Relaxed crystal structures

TlMgCl3 (Pnma), relaxed in r2SCAN:
{"group": "Pnma", "cell": {"a": 8.998, "b": 3.772, "c": 14.747}, "sites": [["Tl", "4c", 0.4467, 0.25, 0.8238], ["Mg", "4c", 0.1608, 0.25, 0.0536], ["Cl", "4c", 0.2705, 0.25, 0.2039], ["Cl", "4c", 0.1793, 0.25, 0.498], ["Cl", "4c", 0.0213, 0.25, 0.9033]]}

YAuSCl2 (Pnma), relaxed in r2SCAN:
{"group": "Pnma", "cell": {"a": 7.463, "b": 3.862, "c": 16.894}, "sites": [["Y", "4c", 0.2576, 0.25, 0.9385], ["Au", "4c", 0.8752, 0.25, 0.2571], ["S", "4c", 0.6359, 0.25, 0.1702], ["Cl", "4c", 0.007, 0.25, 0.0765], ["Cl", "4c", 0.639, 0.25, 0.9531]]}

TlBeCl3 (Pnma), relaxed in r2SCAN:
{"group": "Pnma", "cell": {"a": 9.557, "b": 3.53, "c": 15.076}, "sites": [["Tl", "4c", 0.484, 0.25, 0.8398], ["Be", "4c", 0.1753, 0.25, 0.1212], ["Cl", "4c", 0.2629, 0.25, 0.2429], ["Cl", "4c", 0.324, 0.25, 0.0295], ["Cl", "4c", 0.9479, 0.25, 0.8893]]}

TlAlSCl2 (Pnma), relaxed in r2SCAN:
{"group": "Pnma", "cell": {"a": 10.036, "b": 3.69, "c": 14.78}, "sites": [["Tl", "4c", 0.4946, 0.25, 0.8207], ["Al", "4c", 0.1504, 0.25, 0.1118], ["Cl", "4c", 0.2544, 0.25, 0.2471], ["Cl", "4c", 0.3212, 0.25, 0.0222], ["S", "4c", 0.9753, 0.25, 0.8883]]}

MgAuCl3 (Pnma), relaxed in r2SCAN:
{"group": "Pnma", "cell": {"a": 20.579, "b": 3.682, "c": 6.232}, "sites": [["Au", "4c", 0.2521, 0.25, 0.3902], ["Mg", "4c", 0.0746, 0.25, 0.0823], ["Cl", "4c", 0.1415, 0.25, 0.4026], ["Cl", "4c", 0.8643, 0.25, 0.1114], ["Cl", "4c", 0.9947, 0.25, 0.7717]]}

Li2AuSCl (Pnma), relaxed in r2SCAN:
{"group": "Pnma", "cell": {"a": 6.294, "b": 4.227, "c": 17.077}, "sites": [["Au", "4c", 0.3802, 0.25, 0.2485], ["S", "4c", 0.1278, 0.25, 0.1502], ["Cl", "4c", 0.3594, 0.25, 0.9341], ["Li", "4c", 0.0364, 0.25, 0.8683], ["Li", "4c", 0.4604, 0.25, 0.0713]]}

Li2HSCl (Pnma), relaxed in r2SCAN:
{"group": "Pnma", "cell": {"a": 6.585, "b": 4.31, "c": 12.559}, "sites": [["H", "4c", 0.1428, 0.25, 0.2311], ["S", "4c", 0.0483, 0.25, 0.136], ["Cl", "4c", 0.4534, 0.25, 0.884], ["Li", "4c", 0.099, 0.25, 0.8329], ["Li", "4c", 0.39, 0.25, 0.0722]]}

CsLiAuSCl (Pnma), relaxed in r2SCAN:
{"group": "Pnma", "cell": {"a": 7.135, "b": 4.453, "c": 20.262}, "sites": [["Au", "4c", 0.2284, 0.25, 0.2507], ["S", "4c", 0.9813, 0.25, 0.1781], ["Cl", "4c", 0.2678, 0.25, 0.9458], ["Li", "4c", 0.1617, 0.25, 0.8398], ["Cs", "4c", 0.7425, 0.25, 0.9289]]}

TlZnCl3 (Pnma), relaxed in r2SCAN:
{"group": "Pnma", "cell": {"a": 9.457, "b": 3.836, "c": 15.231}, "sites": [["Tl", "4c", 0.4973, 0.25, 0.8388], ["Zn", "4c", 0.1484, 0.25, 0.1142], ["Cl", "4c", 0.2436, 0.25, 0.2517], ["Cl", "4c", 0.3346, 0.25, 0.0241], ["Cl", "4c", 0.9883, 0.25, 0.8956]]}

TlMgCl3 (Pnma), relaxed in r2SCAN:
{"group": "Pnma", "cell": {"a": 7.021, "b": 9.967, "c": 7.03}, "sites": [["Tl", "4c", 0.0178, 0.25, 0.9974], ["Mg", "4b", 0, 0, 0.5], ["Cl", "4c", 0.4987, 0.25, 0.0352], ["Cl", "8d", 0.2728, 0.0178, 0.7273]]}
